Relaxed structures from a DFT study of interstitial O at the Σ5 (310)[001] symmetric tilt grain boundary in fluorite CoSi2

They can include metastable forms and reference structures, such as a clean host or a free molecule. Learned potentials proposed many of the starting structures, and made any amorphous part.

A periodic cell (58 Co, 1 O and 116 Si atoms), relaxed in r2SCAN with the first 30 atoms held:
175
Lattice="10.6311 0 0 0 8.4046 0 0 0 24.8159" pbc="T T T"
Co 2.725 0.786 0.029
Si 3.656 7.072 0.006
Co 8.019 0.847 0.064
Si 0.061 6.964 0.959
Si 1.296 2.67 1.147
Si 9.299 2.707 1.142
Si 6.72 2.503 1.173
Si 3.938 2.69 1.153
Co 5.468 6.508 1.215
Co 7.831 4.404 1.833
Si 4.041 0.046 1.969
Si 6.635 0.032 1.978
Si 9.235 0.237 1.963
Si 1.421 0.259 1.953
Co 2.629 4.325 1.968
Co 8.079 4.057 22.852
Si 1.355 8.123 22.975
Si 9.35 8.109 22.986
Si 1.401 2.174 23.518
Si 9.254 2.189 23.509
Co 5.449 6.568 23.541
Si 6.733 2.352 23.583
Si 3.936 2.537 23.591
Co 0.077 6.292 23.7
Co 10.608 3.738 24.37
Si 6.377 4.64 24.621
Co 4.04 4.792 24.641
Si 8.87 5.306 24.746
Si 1.798 5.151 24.792
Si 7.248 7.15 24.793
Co 5.312 1.777 2.716
Co 10.602 1.857 2.8
Si 1.353 5.995 2.811
Si 9.252 6.005 2.768
Si 3.966 5.974 2.867
Si 6.678 6.01 2.998
Si 6.603 3.488 3.646
Si 9.228 3.536 3.61
Co 2.648 7.72 3.629
Si 1.329 3.517 3.652
Si 3.979 3.476 3.66
Co 7.994 7.732 3.665
Co 10.587 5.2 4.433
Si 1.307 0.993 4.483
Si 3.986 0.989 4.482
Si 6.614 0.983 4.497
Si 9.29 1.017 4.496
Co 5.293 5.156 4.545
Co 2.652 2.658 5.326
Co 7.931 2.675 5.313
Si 1.303 6.875 5.312
Si 3.965 6.866 5.336
Si 9.288 6.879 5.337
Si 6.616 6.886 5.352
Si 1.311 4.369 6.119
Si 9.258 4.374 6.133
Co 5.29 0.155 6.185
Co 10.603 0.156 6.154
Si 3.953 4.337 6.196
Si 6.624 4.343 6.211
Si 1.301 1.837 6.987
Si 3.961 1.833 7.037
Si 6.62 1.837 7.049
Si 9.257 1.837 7.009
Co 2.626 6.033 7.018
Co 7.939 6.059 7.008
Co 10.617 3.549 7.788
Si 1.3 7.728 7.81
Si 9.247 7.752 7.822
Co 5.287 3.531 7.903
Si 3.966 7.699 7.851
Si 6.586 7.705 7.893
Si 9.32 5.263 8.635
Co 2.6 0.964 8.708
Si 3.9 5.169 8.711
Si 6.657 5.19 8.684
Si 1.266 5.252 8.668
Co 7.929 0.972 8.767
Si 1.306 2.704 9.435
Si 9.275 2.675 9.419
Si 3.894 2.712 9.492
Co 10.584 7.052 9.533
Si 6.628 2.757 9.623
Co 5.25 6.797 9.631
Si 3.943 0.132 10.304
Co 8.122 4.389 10.325
Si 6.58 0.076 10.376
Si 1.231 0.296 10.455
Co 2.51 4.357 10.457
Si 9.244 0.308 10.577
Co 5.18 1.83 11.134
Si 1.294 6.206 11.093
Si 9.2 6.224 11.096
Co 10.601 2.158 11.216
Si 6.649 5.877 11.171
Si 3.816 6.113 11.191
Co 10.618 4.646 12.014
Co 6.543 3.65 12.208
Si 4.216 3.752 12.192
Si 8.777 3.258 12.261
Si 3.437 1.258 12.409
Si 7.002 1.341 12.388
Si 1.763 3.218 12.428
Co 7.87 7.584 12.434
Co 2.422 7.659 12.472
Si 0.727 1.145 13.005
Si 9.321 5.751 13.548
Co 5.205 1.877 13.635
Si 1.319 5.66 13.574
Si 6.693 5.681 13.55
Si 3.907 5.957 13.556
O 9.815 1.145 13.976
Co 8.04 4.038 14.342
Co 2.866 4.065 14.277
Si 9.091 8.062 14.446
Si 4.047 8.386 14.434
Si 6.599 8.368 14.373
Si 1.56 8.033 14.572
Co 5.335 6.623 15.115
Si 9.228 2.331 15.218
Si 1.537 2.383 15.191
Co 0.022 6.564 15.225
Si 6.672 2.424 15.301
Si 4.01 2.411 15.434
Si 1.418 4.869 16.038
Co 7.907 0.649 16.109
Si 4.053 4.932 16.089
Si 6.679 4.922 16.054
Si 9.303 4.876 16.055
Co 2.728 0.655 16.154
Co 0.06 3.141 16.728
Si 6.621 7.375 16.934
Si 9.317 7.415 16.93
Co 5.359 3.274 16.996
Si 1.344 7.388 16.979
Si 4.055 7.39 16.958
Si 9.315 1.518 17.715
Si 1.355 1.508 17.76
Si 4.042 1.541 17.824
Si 6.646 1.542 17.792
Co 2.692 5.72 17.751
Co 7.993 5.728 17.75
Si 1.338 4.018 18.525
Si 9.349 4.005 18.491
Si 3.995 4.059 18.649
Si 6.686 4.078 18.643
Co 5.343 8.239 18.647
Co 0.013 8.256 18.599
Co 2.657 2.359 19.444
Co 8.011 2.376 19.434
Si 1.358 6.563 19.443
Si 9.313 6.57 19.432
Si 3.998 6.565 19.491
Si 6.684 6.571 19.478
Si 9.315 0.687 20.244
Co 10.626 4.851 20.193
Si 1.363 0.657 20.271
Si 4.013 0.704 20.316
Si 6.662 0.714 20.299
Co 5.328 4.879 20.343
Si 1.284 3.153 21.073
Si 3.929 3.238 21.119
Si 6.711 3.232 21.12
Si 9.343 3.17 21.094
Co 2.676 7.427 21.187
Co 8.039 7.458 21.169
Si 1.313 5.731 21.85
Si 6.741 5.707 21.907
Si 9.346 5.712 21.909
Co 0.002 1.37 21.969
Co 5.321 1.623 22.039
Si 3.965 5.653 22.062
Co 2.458 4.039 22.781
Si 4.032 8.317 22.79
Si 6.662 8.316 22.756

A slab (58 Co, 1 O and 116 Si atoms, net moment 0.9 μB), relaxed in r2SCAN with the first 30 atoms held:
175
Lattice="10.6311 0 0 0 8.4046 0 0 0 37.41" pbc="T T F"
Co 8.067 4.074 16.045
Si 1.344 8.139 16.164
Si 9.346 8.125 16.172
Si 1.404 2.187 16.713
Si 9.239 2.201 16.705
Co 5.44 6.574 16.734
Si 6.723 2.365 16.77
Si 3.931 2.54 16.78
Co 0.066 6.302 16.896
Co 10.599 3.744 17.556
Si 6.369 4.648 17.812
Co 4.032 4.795 17.834
Si 8.862 5.316 17.937
Co 2.718 0.79 18.036
Si 1.79 5.16 17.973
Si 3.649 7.077 18.015
Si 7.239 7.159 17.986
Co 8.003 0.861 18.071
Si 0.05 6.97 18.975
Si 9.291 2.719 19.149
Si 6.713 2.516 19.182
Si 1.285 2.681 19.154
Si 3.923 2.696 19.159
Co 5.461 6.512 19.225
Co 7.825 4.416 19.842
Si 6.624 0.042 19.986
Si 4.031 0.055 19.976
Si 9.226 0.244 19.969
Si 1.411 0.268 19.961
Co 2.617 4.339 19.97
O 1.757 7.252 6.353
Si 10.463 1.608 6.486
Co 5.349 1.608 6.843
Si 1.204 5.712 6.831
Si 9.358 5.74 6.846
Si 4.243 5.348 6.864
Co 2.615 4.109 7.528
Co 7.919 4.112 7.578
Si 9.234 8.179 7.57
Si 1.211 8.255 7.607
Si 6.666 8.369 7.649
Si 4.146 8.384 7.684
Co 5.343 6.598 8.263
Si 1.292 2.406 8.367
Si 9.256 2.441 8.412
Si 3.965 2.463 8.408
Si 6.654 2.421 8.453
Co 10.573 6.612 8.591
Co 2.644 0.681 9.147
Si 6.632 4.925 9.246
Co 7.99 0.722 9.304
Si 1.351 4.935 9.271
Si 3.97 4.914 9.273
Si 9.235 4.886 9.255
Co 5.289 3.247 10.129
Co 0.001 3.25 10.072
Si 1.351 7.444 10.127
Si 4.017 7.42 10.052
Si 6.631 7.419 10.067
Si 9.265 7.474 10.193
Si 3.965 1.534 10.893
Si 1.34 1.552 10.891
Si 6.628 1.565 10.943
Si 9.33 1.567 10.949
Co 2.701 5.78 10.946
Co 7.941 5.76 10.955
Si 1.346 4.074 11.752
Si 3.985 4.078 11.81
Si 6.623 4.086 11.791
Si 9.284 4.066 11.754
Co 0.032 8.29 11.811
Co 5.305 8.262 11.758
Co 2.661 2.372 12.59
Co 7.965 2.396 12.617
Si 1.354 6.593 12.639
Si 9.301 6.604 12.628
Si 3.99 6.596 12.683
Si 6.647 6.604 12.661
Si 9.294 0.716 13.435
Co 10.619 4.894 13.414
Si 1.372 0.691 13.461
Si 4.011 0.725 13.47
Si 6.622 0.726 13.461
Co 5.307 4.904 13.517
Si 1.282 3.172 14.244
Si 3.921 3.249 14.289
Si 9.324 3.196 14.278
Si 6.685 3.255 14.305
Co 8.012 7.483 14.347
Co 2.677 7.458 14.378
Si 6.722 5.721 15.089
Si 9.321 5.745 15.108
Si 1.323 5.76 15.056
Co 10.626 1.396 15.155
Co 5.309 1.634 15.221
Si 3.957 5.667 15.246
Si 6.65 8.33 15.945
Co 2.459 4.044 15.96
Si 4.025 8.333 15.984
Co 5.304 1.787 20.725
Co 10.595 1.866 20.807
Si 1.343 6.004 20.832
Si 9.252 6.01 20.798
Si 3.96 5.982 20.881
Si 6.673 6.019 21.014
Si 9.229 3.546 21.624
Co 2.646 7.728 21.644
Si 1.321 3.53 21.663
Si 3.979 3.489 21.664
Si 6.601 3.497 21.658
Co 7.99 7.737 21.681
Si 1.31 1.005 22.491
Si 3.985 0.998 22.503
Si 6.614 0.993 22.511
Si 9.291 1.024 22.508
Co 10.588 5.203 22.468
Co 5.29 5.163 22.565
Co 2.651 2.677 23.327
Co 7.937 2.69 23.322
Si 1.319 6.87 23.339
Si 3.961 6.874 23.354
Si 6.624 6.886 23.379
Si 9.28 6.878 23.367
Co 5.294 0.155 24.202
Co 10.617 0.16 24.159
Si 3.96 4.335 24.22
Si 6.621 4.341 24.231
Si 1.303 4.363 24.171
Si 9.282 4.357 24.179
Si 1.31 1.843 24.989
Si 9.273 1.843 25.01
Si 3.982 1.857 25.026
Si 6.615 1.854 25.036
Co 7.934 6.032 25.048
Co 2.648 6.025 25.054
Si 1.357 7.763 25.808
Si 9.239 7.757 25.817
Co 5.295 3.548 25.936
Co 10.623 3.508 25.879
Si 3.974 7.72 25.892
Si 6.587 7.699 25.916
Co 2.644 1.032 26.689
Co 7.926 0.999 26.708
Si 1.308 5.205 26.722
Si 9.295 5.205 26.677
Si 3.903 5.183 26.776
Si 6.67 5.194 26.77
Co 10.626 6.972 27.404
Si 9.304 2.638 27.535
Si 1.286 2.661 27.563
Si 3.955 2.695 27.564
Si 6.65 2.716 27.611
Co 5.243 6.834 27.667
Si 1.266 0.211 28.345
Si 6.637 0.119 28.397
Si 3.932 0.202 28.386
Si 9.239 0.173 28.42
Co 8.121 4.362 28.448
Co 2.524 4.351 28.565
Si 9.393 6.152 29.03
Si 1.229 6.143 29.167
Co 5.305 1.802 29.27
Co 10.579 1.846 29.3
Si 6.545 5.895 29.251
Si 3.79 6.162 29.255
Si 4.2 3.629 29.944
Co 10.581 4.327 30.049
Co 2.516 7.828 30.05
Si 8.759 2.903 30.14
Co 7.923 7.54 30.076
Si 1.772 2.873 30.151
Co 6.561 3.641 30.224
Si 6.992 1.159 30.643
Si 3.636 1.242 30.691
Si 8.255 5.233 30.916

A slab (58 Co, 1 O and 116 Si atoms, net moment 1 μB), relaxed in r2SCAN with the first 30 atoms held:
175
Lattice="10.6311 0 0 0 8.4046 0 0 0 37.41" pbc="T T F"
Co 8.067 4.074 16.045
Si 1.344 8.139 16.164
Si 9.346 8.125 16.172
Si 1.404 2.187 16.713
Si 9.239 2.201 16.705
Co 5.44 6.574 16.734
Si 6.723 2.365 16.77
Si 3.931 2.54 16.78
Co 0.066 6.302 16.896
Co 10.599 3.744 17.556
Si 6.369 4.648 17.812
Co 4.032 4.795 17.834
Si 8.862 5.316 17.937
Co 2.718 0.79 18.036
Si 1.79 5.16 17.973
Si 3.649 7.077 18.015
Si 7.239 7.159 17.986
Co 8.003 0.861 18.071
Si 0.05 6.97 18.975
Si 9.291 2.719 19.149
Si 6.713 2.516 19.182
Si 1.285 2.681 19.154
Si 3.923 2.696 19.159
Co 5.461 6.512 19.225
Co 7.825 4.416 19.842
Si 6.624 0.042 19.986
Si 4.031 0.055 19.976
Si 9.226 0.244 19.969
Si 1.411 0.268 19.961
Co 2.617 4.339 19.97
O 6.069 3.724 6.406
Si 0.005 1.474 6.5
Si 9.406 5.62 6.82
Si 1.266 5.71 6.804
Co 5.444 1.832 6.88
Si 4.916 4.797 6.898
Co 7.835 4.065 7.494
Co 2.801 4.176 7.543
Si 1.379 8.16 7.538
Si 4.146 0.032 7.615
Si 9.227 8.196 7.573
Si 6.622 8.363 7.603
Si 1.362 2.465 8.348
Co 5.325 6.575 8.263
Si 9.277 2.43 8.371
Si 3.973 2.453 8.474
Co 10.586 6.599 8.495
Si 6.695 2.381 8.625
Co 2.67 0.73 9.189
Si 1.357 4.933 9.232
Si 9.237 4.89 9.222
Co 7.987 0.7 9.294
Si 3.981 4.941 9.328
Si 6.646 4.943 9.26
Co 0.002 3.247 10.032
Si 4.016 7.435 10.035
Si 6.616 7.419 10.057
Si 9.305 7.444 10.141
Si 1.339 7.471 10.087
Co 5.316 3.261 10.158
Si 3.979 1.549 10.927
Si 1.328 1.561 10.892
Si 9.332 1.57 10.937
Co 2.671 5.794 10.947
Co 7.947 5.761 10.936
Si 6.64 1.543 10.987
Si 1.334 4.073 11.739
Si 9.295 4.061 11.736
Si 3.974 4.093 11.816
Si 6.641 4.095 11.815
Co 0.024 8.288 11.795
Co 5.305 8.258 11.765
Co 2.654 2.379 12.596
Co 7.976 2.397 12.626
Si 1.341 6.601 12.637
Si 9.3 6.603 12.612
Si 3.983 6.596 12.676
Si 6.65 6.603 12.655
Si 9.303 0.714 13.429
Co 10.614 4.894 13.405
Si 1.36 0.692 13.452
Si 4.005 0.726 13.475
Si 6.626 0.723 13.468
Co 5.306 4.906 13.523
Si 1.276 3.176 14.245
Si 9.328 3.197 14.282
Si 3.919 3.251 14.293
Si 6.686 3.256 14.309
Co 8.015 7.482 14.341
Co 2.67 7.461 14.374
Si 1.317 5.759 15.05
Si 6.726 5.725 15.088
Si 9.322 5.743 15.103
Co 10.626 1.397 15.158
Co 5.309 1.633 15.219
Si 3.952 5.672 15.246
Si 6.652 8.327 15.944
Co 2.457 4.046 15.96
Si 4.023 8.331 15.981
Co 5.304 1.787 20.725
Co 10.595 1.866 20.807
Si 1.343 6.004 20.832
Si 9.252 6.011 20.798
Si 3.96 5.981 20.881
Si 6.673 6.019 21.014
Si 9.229 3.546 21.624
Co 2.646 7.728 21.644
Si 1.321 3.53 21.663
Si 3.979 3.489 21.664
Si 6.601 3.497 21.659
Co 7.99 7.737 21.681
Si 1.31 1.005 22.491
Si 3.985 0.997 22.503
Si 6.614 0.993 22.511
Si 9.291 1.024 22.508
Co 10.588 5.203 22.469
Co 5.291 5.163 22.565
Co 2.651 2.677 23.327
Co 7.937 2.69 23.322
Si 1.319 6.87 23.339
Si 3.961 6.873 23.354
Si 6.624 6.886 23.379
Si 9.28 6.877 23.367
Co 5.294 0.155 24.202
Co 10.617 0.159 24.159
Si 3.96 4.335 24.22
Si 6.621 4.341 24.232
Si 1.303 4.363 24.171
Si 9.282 4.356 24.18
Si 1.31 1.843 24.989
Si 9.273 1.843 25.01
Si 3.982 1.857 25.026
Si 6.615 1.854 25.036
Co 7.934 6.031 25.048
Co 2.648 6.024 25.054
Si 1.357 7.762 25.808
Si 9.239 7.757 25.817
Co 5.295 3.547 25.937
Co 10.622 3.508 25.879
Si 3.974 7.72 25.892
Si 6.587 7.698 25.916
Co 2.644 1.032 26.689
Co 7.926 0.999 26.708
Si 1.308 5.205 26.722
Si 9.295 5.204 26.677
Si 3.903 5.182 26.776
Si 6.67 5.193 26.771
Co 10.626 6.971 27.404
Si 9.303 2.639 27.535
Si 1.286 2.66 27.563
Si 3.955 2.694 27.564
Si 6.65 2.716 27.612
Co 5.243 6.834 27.667
Si 1.266 0.21 28.345
Si 6.637 0.118 28.397
Si 3.932 0.201 28.386
Si 9.239 0.172 28.419
Co 8.12 4.363 28.449
Co 2.523 4.349 28.565
Si 9.394 6.152 29.03
Si 1.229 6.142 29.167
Co 5.305 1.801 29.27
Co 10.579 1.845 29.299
Si 6.541 5.894 29.252
Si 3.791 6.161 29.255
Si 4.199 3.628 29.944
Co 10.581 4.326 30.049
Co 2.517 7.827 30.049
Si 8.759 2.901 30.14
Co 7.922 7.539 30.075
Si 1.772 2.871 30.151
Co 6.561 3.639 30.224
Si 6.99 1.156 30.644
Si 3.637 1.24 30.692
Si 8.254 5.231 30.915

A slab (58 Co and 116 Si atoms, net moment 0.9 μB), relaxed in r2SCAN with the first 30 atoms held:
174
Lattice="10.6311 0 0 0 8.4046 0 0 0 37.41" pbc="T T F"
Co 8.067 4.074 16.045
Si 1.344 8.139 16.164
Si 9.346 8.125 16.172
Si 1.404 2.187 16.713
Si 9.239 2.201 16.705
Co 5.44 6.574 16.734
Si 6.723 2.365 16.77
Si 3.931 2.54 16.78
Co 0.066 6.302 16.896
Co 10.599 3.744 17.556
Si 6.369 4.648 17.812
Co 4.032 4.795 17.834
Si 8.862 5.316 17.937
Co 2.718 0.79 18.036
Si 1.79 5.16 17.973
Si 3.649 7.077 18.015
Si 7.239 7.159 17.986
Co 8.003 0.861 18.071
Si 0.05 6.97 18.975
Si 9.291 2.719 19.149
Si 6.713 2.516 19.182
Si 1.285 2.681 19.154
Si 3.923 2.696 19.159
Co 5.461 6.512 19.225
Co 7.825 4.416 19.842
Si 6.624 0.042 19.986
Si 4.031 0.055 19.976
Si 9.226 0.244 19.969
Si 1.411 0.268 19.961
Co 2.617 4.339 19.97
Si 10.628 1.539 6.491
Co 5.322 1.833 6.94
Si 1.546 5.741 6.862
Si 9.084 5.736 6.864
Si 5.317 4.269 7.025
Si 1.405 8.254 7.526
Si 9.217 8.252 7.535
Co 3.014 4.185 7.557
Co 7.622 4.172 7.558
Si 4.048 8.372 7.59
Si 6.599 8.369 7.59
Co 5.311 6.475 8.219
Si 1.414 2.487 8.336
Si 9.219 2.482 8.345
Co 10.629 6.532 8.264
Si 3.975 2.39 8.575
Si 6.659 2.383 8.581
Co 2.649 0.71 9.246
Si 1.398 4.925 9.216
Si 9.233 4.923 9.217
Co 7.984 0.709 9.269
Si 4.012 4.931 9.389
Si 6.618 4.931 9.385
Co 0.003 3.276 9.988
Si 1.301 7.436 10.049
Si 4.015 7.42 10.027
Si 6.613 7.418 10.019
Si 9.338 7.436 10.062
Co 5.314 3.24 10.226
Si 1.308 1.581 10.891
Si 9.331 1.583 10.902
Co 2.655 5.793 10.946
Co 7.976 5.792 10.943
Si 3.971 1.524 10.97
Si 6.659 1.531 10.981
Si 1.319 4.072 11.737
Si 9.306 4.07 11.728
Co 5.316 8.242 11.748
Si 3.953 4.1 11.846
Si 6.668 4.106 11.842
Co 0.015 8.282 11.751
Co 2.637 2.382 12.605
Co 7.988 2.4 12.619
Si 1.336 6.606 12.633
Si 9.309 6.613 12.617
Si 3.977 6.597 12.674
Si 6.662 6.606 12.662
Si 1.343 0.685 13.437
Si 9.312 0.712 13.409
Co 10.613 4.895 13.408
Si 4.006 0.721 13.469
Si 6.632 0.721 13.46
Co 5.309 4.91 13.526
Si 1.269 3.175 14.254
Si 9.33 3.195 14.283
Si 3.915 3.253 14.299
Si 6.693 3.256 14.31
Co 8.022 7.489 14.348
Co 2.666 7.464 14.372
Si 1.318 5.761 15.049
Si 6.731 5.729 15.091
Si 9.322 5.745 15.105
Co 10.624 1.392 15.156
Co 5.311 1.633 15.211
Si 3.949 5.676 15.246
Si 6.651 8.329 15.944
Co 2.455 4.048 15.963
Si 4.022 8.331 15.98
Co 5.304 1.787 20.725
Co 10.595 1.866 20.807
Si 1.344 6.004 20.832
Si 9.252 6.011 20.798
Si 3.96 5.981 20.881
Si 6.673 6.018 21.014
Si 9.229 3.545 21.624
Co 2.646 7.728 21.644
Si 1.321 3.53 21.663
Si 3.979 3.489 21.664
Si 6.601 3.497 21.659
Co 7.99 7.737 21.681
Si 1.31 1.005 22.491
Si 3.985 0.997 22.503
Si 6.614 0.993 22.511
Si 9.291 1.024 22.508
Co 10.588 5.203 22.468
Co 5.29 5.163 22.565
Co 2.651 2.677 23.328
Co 7.938 2.69 23.322
Si 1.319 6.87 23.339
Si 3.961 6.874 23.354
Si 6.624 6.886 23.379
Si 9.28 6.878 23.367
Co 5.294 0.155 24.202
Co 10.617 0.159 24.159
Si 3.96 4.335 24.22
Si 6.621 4.341 24.232
Si 1.303 4.363 24.171
Si 9.282 4.357 24.179
Si 1.31 1.843 24.989
Si 9.273 1.843 25.01
Si 3.982 1.857 25.027
Si 6.615 1.854 25.036
Co 7.934 6.031 25.048
Co 2.648 6.024 25.054
Si 1.357 7.763 25.808
Si 9.239 7.757 25.817
Co 5.295 3.547 25.937
Co 10.623 3.508 25.879
Si 3.974 7.72 25.892
Si 6.587 7.699 25.916
Co 2.644 1.032 26.689
Co 7.926 0.999 26.708
Si 1.308 5.205 26.722
Si 9.295 5.204 26.677
Si 3.903 5.183 26.776
Si 6.67 5.194 26.771
Co 10.626 6.972 27.404
Si 9.303 2.638 27.535
Si 1.286 2.66 27.563
Si 3.955 2.695 27.564
Si 6.65 2.716 27.612
Co 5.243 6.834 27.667
Si 1.266 0.211 28.345
Si 6.637 0.119 28.397
Si 3.932 0.202 28.386
Si 9.239 0.172 28.419
Co 8.12 4.363 28.448
Co 2.524 4.35 28.565
Si 9.394 6.152 29.03
Si 1.229 6.143 29.167
Co 5.305 1.801 29.27
Co 10.579 1.846 29.3
Si 6.543 5.895 29.251
Si 3.79 6.162 29.254
Si 4.199 3.628 29.944
Co 10.581 4.327 30.05
Co 2.516 7.828 30.049
Si 8.759 2.903 30.141
Co 7.923 7.54 30.076
Si 1.772 2.872 30.152
Co 6.561 3.64 30.224
Si 6.991 1.158 30.643
Si 3.637 1.241 30.692
Si 8.255 5.232 30.915

A slab (58 Co, 1 O and 116 Si atoms, net moment 0.8 μB), relaxed in r2SCAN with the first 30 atoms held:
175
Lattice="10.6311 0 0 0 8.4046 0 0 0 37.41" pbc="T T F"
Co 8.067 4.074 16.045
Si 1.344 8.139 16.164
Si 9.346 8.125 16.172
Si 1.404 2.187 16.713
Si 9.239 2.201 16.705
Co 5.44 6.574 16.734
Si 6.723 2.365 16.77
Si 3.931 2.54 16.78
Co 0.066 6.302 16.896
Co 10.599 3.744 17.556
Si 6.369 4.648 17.812
Co 4.032 4.795 17.834
Si 8.862 5.316 17.937
Co 2.718 0.79 18.036
Si 1.79 5.16 17.973
Si 3.649 7.077 18.015
Si 7.239 7.159 17.986
Co 8.003 0.861 18.071
Si 0.05 6.97 18.975
Si 9.291 2.719 19.149
Si 6.713 2.516 19.182
Si 1.285 2.681 19.154
Si 3.923 2.696 19.159
Co 5.461 6.512 19.225
Co 7.825 4.416 19.842
Si 6.624 0.042 19.986
Si 4.031 0.055 19.976
Si 9.226 0.244 19.969
Si 1.411 0.268 19.961
Co 2.617 4.339 19.97
Si 10.623 1.451 6.503
Co 5.287 1.534 6.809
Si 9.371 5.75 6.824
Si 1.227 5.724 6.863
Si 3.936 5.681 6.882
Co 2.613 4.084 7.545
Co 7.977 4.1 7.561
Si 1.392 8.198 7.587
Si 9.22 8.179 7.566
Si 3.965 8.306 7.597
Si 6.633 8.349 7.655
Co 5.323 6.604 8.299
Si 1.301 2.383 8.418
Si 3.968 2.436 8.4
Si 6.642 2.422 8.401
Si 9.284 2.43 8.398
Co -0.001 6.637 8.54
Si 3.979 4.899 9.248
Si 6.645 4.932 9.205
Si 9.268 4.924 9.246
Co 2.662 0.712 9.265
Co 7.988 0.728 9.275
Si 1.341 4.91 9.271
Co 5.308 3.254 10.104
Co 10.616 3.251 10.077
Si 4.024 7.426 10.056
Si 6.633 7.428 10.064
Si 1.349 7.46 10.143
Si 9.289 7.468 10.154
Si 1.318 1.562 10.93
Si 3.994 1.557 10.922
Si 6.642 1.575 10.928
Si 9.314 1.562 10.945
Co 2.695 5.77 10.935
Co 7.941 5.765 10.936
Si 1.345 4.071 11.759
Si 3.99 4.078 11.795
Si 6.628 4.087 11.775
Si 9.277 4.071 11.752
Co 0.015 8.284 11.82
Co 5.321 8.27 11.762
Co 2.665 2.381 12.606
Co 7.961 2.402 12.621
Si 1.354 6.593 12.634
Si 9.294 6.6 12.62
Si 3.992 6.599 12.668
Si 6.652 6.604 12.656
Si 9.287 0.722 13.433
Co 10.615 4.897 13.412
Si 1.37 0.693 13.461
Si 4.014 0.726 13.472
Si 6.625 0.729 13.463
Co 5.31 4.906 13.506
Si 1.278 3.176 14.248
Si 9.323 3.198 14.279
Si 3.928 3.255 14.291
Si 6.682 3.259 14.304
Co 8.012 7.484 14.347
Co 2.679 7.458 14.372
Si 6.72 5.722 15.085
Si 9.32 5.747 15.105
Si 1.323 5.762 15.054
Co 10.624 1.397 15.156
Co 5.31 1.634 15.222
Si 3.959 5.671 15.24
Si 6.65 8.329 15.946
Co 2.46 4.046 15.96
Si 4.025 8.332 15.982
Co 5.304 1.787 20.725
Co 10.596 1.865 20.808
Si 1.344 6.004 20.832
Si 9.254 6.011 20.8
Si 3.961 5.981 20.88
Si 6.675 6.02 21.012
Si 9.231 3.546 21.622
Co 2.647 7.727 21.644
Si 1.323 3.528 21.666
Si 3.979 3.488 21.663
Si 6.601 3.498 21.654
Co 7.989 7.738 21.681
Si 1.311 1.005 22.489
Si 3.989 0.994 22.504
Si 6.614 0.992 22.511
Si 9.294 1.02 22.512
Co 10.591 5.203 22.472
Co 5.293 5.163 22.561
Co 2.656 2.673 23.329
Co 7.936 2.691 23.316
Si 1.325 6.867 23.341
Si 3.968 6.875 23.353
Si 6.627 6.885 23.383
Si 9.28 6.881 23.365
Co 5.297 0.154 24.207
Co 10.623 0.157 24.165
Si 3.966 4.333 24.219
Si 6.624 4.346 24.229
Si 1.309 4.362 24.171
Si 9.274 4.361 24.174
Si 1.319 1.837 24.992
Si 9.263 1.837 25.004
Si 3.99 1.86 25.029
Si 6.609 1.865 25.03
Co 2.67 6.021 25.051
Co 7.933 6.039 25.055
Si 1.38 7.757 25.798
Si 9.23 7.767 25.817
Co 10.607 3.497 25.86
Co 5.298 3.561 25.941
Si 3.995 7.699 25.917
Si 6.579 7.703 25.932
Co 2.672 1.014 26.687
Co 7.903 1.015 26.707
Si 1.296 5.205 26.678
Si 9.299 5.198 26.676
Si 3.905 5.189 26.816
Si 6.661 5.202 26.768
Co 0.004 6.966 27.381
Si 1.269 2.62 27.522
Si 9.289 2.653 27.528
Si 3.96 2.698 27.552
Si 6.638 2.738 27.632
Co 5.245 6.84 27.747
Si 1.283 0.193 28.311
Si 3.942 0.218 28.443
Si 6.624 0.192 28.424
Si 9.265 0.185 28.367
Co 2.45 4.312 28.49
Co 8.109 4.388 28.47
Si 9.432 6.175 29.033
Si 1.272 6.133 29.146
Si 6.784 6.105 29.143
Co 10.593 1.816 29.27
Co 5.28 1.888 29.328
Si 3.803 6.106 29.361
Si 3.999 3.561 29.938
Co 10.591 4.334 30.02
Si 1.725 2.838 30.138
Si 8.833 2.885 30.131
Co 8.03 7.663 30.078
Co 2.484 7.854 30.051
Co 6.714 3.525 30.335
O 4.462 5.039 30.582
Si 6.976 1.185 30.686
Si 3.652 1.221 30.772
Si 8.313 5.252 30.926
